Relaxed structures: Fm-3m Ag(111) on I4/m Nb5Te4(110)

15 cells of Ag(111) on 4 of Nb5Te4(110), with [1-32] along [1-1-1]; the film is strained by +3.2% and −3.6% in the plane and +0.3% along its normal. The learned potential PET-MAD placed the film on the substrate, for up to three pairs of terminations. DFT then relaxed up to 6 Å on each side of the interface, with the rest of the substrate held and the rest of the film rigid, and the same atoms of each slab alone.

The interface (Ag75Nb40Te32), relaxed in r2SCAN+rVV10:
147
Lattice="-1.8423 7.309 0 -14.7385 0 0 0 0 38.4" pbc="T T F"
Te -12.896 1.659 7.156
Te -9.212 1.659 7.156
Te -5.527 1.659 7.156
Te -1.842 1.659 7.156
Te -14.739 4.812 7.918
Te -11.055 4.812 7.918
Te -7.37 4.812 7.918
Te -3.686 4.812 7.918
Nb -12.898 6.927 7.854
Nb -9.214 6.927 7.854
Nb -5.529 6.927 7.854
Nb -1.844 6.927 7.854
Nb -14.739 2.356 9.276
Nb -11.054 2.356 9.276
Nb -7.37 2.356 9.276
Nb -3.685 2.356 9.276
Nb -12.896 0.103 9.797
Nb -9.212 0.103 9.797
Nb -5.527 0.103 9.797
Nb -1.842 0.103 9.797
Nb -12.895 5.101 10.132
Nb -9.21 5.101 10.132
Nb -5.526 5.101 10.132
Nb -1.841 5.101 10.132
Te -12.896 2.594 11.434
Te -9.211 2.594 11.434
Te -5.527 2.594 11.434
Te -1.842 2.594 11.434
Nb -14.738 0.502 11.939
Nb -11.054 0.502 11.939
Nb -7.369 0.502 11.939
Nb -3.685 0.502 11.939
Te -14.739 5.667 12.22
Te -11.054 5.667 12.22
Te -7.369 5.667 12.22
Te -3.685 5.667 12.22
Te -14.738 1.642 14.47
Te -11.054 1.642 14.47
Te -7.369 1.642 14.47
Te -3.685 1.642 14.47
Nb -14.738 6.807 14.751
Nb -11.054 6.807 14.751
Nb -7.369 6.807 14.751
Nb -3.685 6.807 14.751
Te -9.216 4.73 15.29
Te -1.843 4.732 15.305
Te -12.893 4.772 15.46
Te -5.524 4.771 15.461
Nb -12.886 2.166 16.527
Nb -9.234 2.212 16.542
Nb -5.51 2.161 16.541
Nb -1.843 2.195 16.543
Nb -9.24 7.273 16.912
Nb -1.849 7.269 16.92
Nb -12.87 7.281 17.004
Nb -5.487 7.28 16.999
Nb -10.913 5.016 17.519
Nb -3.553 5.024 17.533
Nb -14.86 5.108 17.527
Nb -7.511 5.132 17.508
Te -14.71 2.567 18.694
Te -7.364 2.61 18.677
Te -11.048 2.394 18.76
Te -3.662 2.378 18.767
Nb -13.121 0.337 19.129
Nb -8.98 0.406 19.112
Nb -5.749 0.385 19.082
Nb -1.575 0.361 19.134
Te -12.861 5.686 19.518
Te -5.515 5.701 19.515
Te -1.85 5.403 19.721
Te -9.229 5.513 19.72
Ag -7.393 1.894 21.721
Ag -10.332 1.928 21.762
Ag -4.507 1.935 21.775
Ag -13.312 2.005 21.828
Ag -1.546 1.987 21.864
Ag -7.651 6.829 22.031
Ag -13.647 6.908 21.982
Ag -10.661 6.857 22.043
Ag -4.683 6.872 21.991
Ag -1.798 6.965 22.016
Ag -8.965 4.283 22.145
Ag -6.043 4.331 22.053
Ag -14.896 4.387 22.069
Ag -11.946 4.369 22.053
Ag -3.119 4.363 22.104
Ag -14.819 1.241 24.332
Ag -11.869 1.231 24.29
Ag -8.924 1.247 24.274
Ag -5.977 1.221 24.279
Ag -3.036 1.231 24.283
Ag -13.459 3.648 24.347
Ag -15.067 6.107 24.349
Ag -10.521 3.637 24.356
Ag -7.524 3.629 24.37
Ag -4.596 3.631 24.352
Ag -1.653 3.642 24.371
Ag -12.123 6.105 24.354
Ag -9.17 6.088 24.378
Ag -6.214 6.088 24.353
Ag -3.273 6.104 24.361
Ag -13.361 0.467 26.693
Ag -10.414 0.467 26.693
Ag -7.466 0.467 26.693
Ag -4.518 0.467 26.693
Ag -1.57 0.467 26.693
Ag -14.958 2.903 26.693
Ag -12.01 2.903 26.693
Ag -9.063 2.903 26.693
Ag -6.115 2.903 26.693
Ag -3.167 2.903 26.693
Ag -13.607 5.34 26.693
Ag -10.659 5.34 26.693
Ag -7.712 5.34 26.693
Ag -4.764 5.34 26.693
Ag -1.816 5.34 26.693
Ag -13.496 2.14 29.038
Ag -10.548 2.14 29.038
Ag -7.6 2.14 29.038
Ag -4.653 2.14 29.038
Ag -1.705 2.14 29.038
Ag -15.092 4.577 29.038
Ag -12.145 4.577 29.038
Ag -9.197 4.577 29.038
Ag -6.249 4.577 29.038
Ag -3.302 4.577 29.038
Ag -13.741 7.013 29.038
Ag -10.794 7.013 29.038
Ag -7.846 7.013 29.038
Ag -4.898 7.013 29.038
Ag -1.951 7.013 29.038
Ag -14.98 1.374 31.404
Ag -12.033 1.374 31.404
Ag -9.085 1.374 31.404
Ag -6.137 1.374 31.404
Ag -3.189 1.374 31.404
Ag -13.629 3.811 31.404
Ag -10.681 3.811 31.404
Ag -7.734 3.811 31.404
Ag -4.786 3.811 31.404
Ag -1.838 3.811 31.404
Ag -15.226 6.247 31.404
Ag -12.278 6.247 31.404
Ag -9.33 6.247 31.404
Ag -6.383 6.247 31.404
Ag -3.435 6.247 31.404

The strained slab of Fm-3m Ag(111) alone (Ag75), relaxed in r2SCAN+rVV10:
75
Lattice="-1.8423 7.309 0 -14.7385 0 0 0 0 23.04" pbc="T T F"
Ag -13.319 1.875 6.81
Ag -10.373 1.876 6.81
Ag -7.425 1.875 6.809
Ag -4.477 1.875 6.81
Ag -1.529 1.875 6.809
Ag -14.917 4.311 6.808
Ag -11.968 4.311 6.81
Ag -9.022 4.312 6.81
Ag -6.074 4.311 6.809
Ag -3.126 4.311 6.809
Ag -13.565 6.747 6.811
Ag -10.618 6.747 6.809
Ag -7.67 6.748 6.809
Ag -4.723 6.747 6.809
Ag -1.774 6.747 6.809
Ag -14.801 1.109 9.175
Ag -11.854 1.109 9.174
Ag -8.906 1.11 9.173
Ag -5.959 1.11 9.175
Ag -3.011 1.11 9.173
Ag -13.451 3.546 9.174
Ag -10.502 3.546 9.174
Ag -7.555 3.546 9.173
Ag -4.607 3.546 9.173
Ag -1.659 3.545 9.174
Ag -15.047 5.981 9.175
Ag -12.099 5.982 9.174
Ag -9.152 5.983 9.175
Ag -6.204 5.981 9.174
Ag -3.257 5.982 9.173
Ag -13.342 0.35 11.52
Ag -10.395 0.35 11.52
Ag -7.447 0.35 11.52
Ag -4.499 0.35 11.52
Ag -1.552 0.35 11.52
Ag -14.939 2.787 11.52
Ag -11.991 2.787 11.52
Ag -9.044 2.787 11.52
Ag -6.096 2.787 11.52
Ag -3.148 2.787 11.52
Ag -13.588 5.223 11.52
Ag -10.64 5.223 11.52
Ag -7.693 5.223 11.52
Ag -4.745 5.223 11.52
Ag -1.797 5.223 11.52
Ag -13.477 2.024 13.866
Ag -10.529 2.024 13.866
Ag -7.581 2.024 13.866
Ag -4.634 2.024 13.866
Ag -1.686 2.024 13.866
Ag -15.073 4.46 13.866
Ag -12.126 4.46 13.866
Ag -9.178 4.46 13.866
Ag -6.23 4.46 13.866
Ag -3.283 4.46 13.866
Ag -13.722 6.896 13.866
Ag -10.775 6.896 13.866
Ag -7.827 6.896 13.866
Ag -4.879 6.896 13.866
Ag -1.932 6.896 13.866
Ag -14.961 1.258 16.232
Ag -12.014 1.258 16.232
Ag -9.066 1.258 16.232
Ag -6.118 1.258 16.232
Ag -3.171 1.258 16.232
Ag -13.61 3.694 16.232
Ag -10.663 3.694 16.232
Ag -7.715 3.694 16.232
Ag -4.767 3.694 16.232
Ag -1.819 3.694 16.232
Ag -15.207 6.13 16.232
Ag -12.259 6.13 16.232
Ag -9.312 6.13 16.232
Ag -6.364 6.13 16.232
Ag -3.416 6.13 16.232
